Relaxed structures: ZnSe/Hg0.25Zn0.75S0.5Se0.5 on GaAs(001)

Each layer is strained to the substrate's lattice, and an alloy is one quasirandom cell.

Bulk Hg0.25Zn0.75S0.5Se0.5, strained in its (001) plane (4 Hg, 8 S, 8 Se and 12 Zn atoms), relaxed in r2SCAN+rVV10:
32
Lattice="7.9917 0 0 0 7.9917 0 0 0 11.2193" pbc="T T T"
Zn 3.972 4.059 0.601
Zn 0.029 4.144 0.663
Zn 4.032 7.926 0.652
Hg 7.972 7.849 0.754
Se 5.978 4.16 1.994
Se 2.017 4.032 2.106
S 5.837 7.843 2.103
Se 2.144 7.979 2.219
Hg 5.985 1.985 3.467
Zn 5.9 6.04 3.538
Zn 2.021 2.033 3.556
Zn 2.082 5.972 3.596
S 4.013 5.998 4.915
Se 7.968 6.015 4.87
Se 0.091 1.984 5.068
Se 3.91 1.99 5.098
Zn 4.055 4.122 6.287
Zn 7.927 4.069 6.343
Zn 3.981 7.856 6.349
Zn 0.011 7.916 6.409
Se 2.022 4.141 7.634
S 5.964 4.148 7.617
S 5.972 7.832 7.633
S 2.015 7.817 7.653
Hg 5.9 1.998 8.978
Hg 2.097 1.935 9.051
Zn 5.964 5.979 9.09
Zn 2.023 6.031 9.154
S 7.984 5.894 10.337
S 3.997 6.013 10.458
Se 7.972 2.096 10.597
S 4.024 1.979 10.72

A superlattice of the two layers (6 Hg, 10 S, 38 Se and 42 Zn atoms), relaxed in r2SCAN:
96
Lattice="7.9917 0 0 0 7.9917 0 0 0 33.7641" pbc="T T T"
Zn 3.972 7.935 0.733
Zn 0.008 4.026 0.757
Zn 3.982 4.081 0.77
Zn 0.021 7.97 0.764
Se 5.985 0.008 2.13
Se 5.993 4.02 2.148
Se 1.992 4.04 2.18
Se 2.003 7.982 2.179
Zn 2.004 2.018 3.547
Zn 5.979 2.011 3.538
Zn 1.988 6.013 3.605
Zn 5.992 6.017 3.554
Se 7.984 2.013 4.943
Se 3.995 2.016 4.962
Se 4.003 6.01 4.976
Se 7.973 6.01 4.979
Zn 3.994 0.022 6.369
Zn 7.98 0.027 6.361
Zn 3.996 4.01 6.374
Zn 7.982 4.002 6.364
Se 1.987 0.014 7.764
Se 5.992 0.015 7.772
Se 1.99 4.009 7.772
Se 5.993 4.007 7.779
Zn 1.986 2.007 9.172
Zn 5.999 2.007 9.176
Zn 1.986 6.012 9.175
Zn 5.998 6.011 9.178
Se 3.994 1.989 10.561
Se 7.988 1.998 10.588
Se 3.992 6.01 10.573
Se 7.989 6.001 10.596
Zn 3.995 3.991 11.943
Zn 4.002 0.01 11.992
Zn 7.985 0.007 12.005
Zn 7.99 3.994 11.995
Se 2.003 0.008 13.398
Se 5.989 0.004 13.42
Se 2.022 3.972 13.367
Se 5.969 3.989 13.371
Zn 2.02 1.999 14.818
Zn 5.972 2.018 14.815
Zn 2.028 5.974 14.752
Zn 5.964 5.97 14.794
Se 0.018 5.876 16.111
Se 0.001 2.092 16.175
Se 3.975 5.995 16.223
Se 3.999 1.977 16.265
Zn 3.967 3.999 17.638
Zn 0.036 4.011 17.665
Hg 0.007 7.947 17.72
Zn 4.026 7.967 17.678
Se 5.989 4.107 18.996
Se 2.011 3.985 19.127
S 5.861 7.855 19.082
Se 2.141 0.005 19.234
Hg 5.992 1.962 20.507
Zn 5.913 6.03 20.503
Zn 2.027 2.023 20.604
Zn 2.079 5.964 20.581
S 4.022 5.987 21.889
Se 7.968 6.005 21.857
Se 0.096 1.973 22.096
Se 3.918 1.976 22.125
Zn 4.057 4.121 23.284
Zn 7.925 4.068 23.344
Zn 3.985 7.835 23.347
Zn 0.019 7.898 23.408
Se 2.023 4.14 24.628
S 5.965 4.139 24.612
S 2.022 7.803 24.648
S 5.978 7.815 24.62
Hg 2.094 1.929 26.036
Hg 5.915 1.98 25.964
Zn 5.969 5.97 26.075
Zn 2.025 6.025 26.153
S 7.983 5.893 27.317
S 4.005 6.009 27.432
Se 7.974 2.079 27.595
S 4.03 1.968 27.699
Zn 3.978 4.054 28.783
Zn 4.04 7.914 28.845
Zn 0.028 4.142 28.853
Hg 7.963 7.83 28.977
Se 5.975 4.197 30.177
Se 2.024 4.051 30.277
S 5.826 7.818 30.322
Se 2.155 7.955 30.404
Hg 5.983 2.008 31.596
Zn 2.028 2.037 31.679
Zn 2.086 5.967 31.805
Zn 5.874 6.028 31.788
Se 7.974 6.001 33.085
Se 0.105 2.001 33.163
Se 3.9 2.028 33.218
S 3.989 5.988 33.174
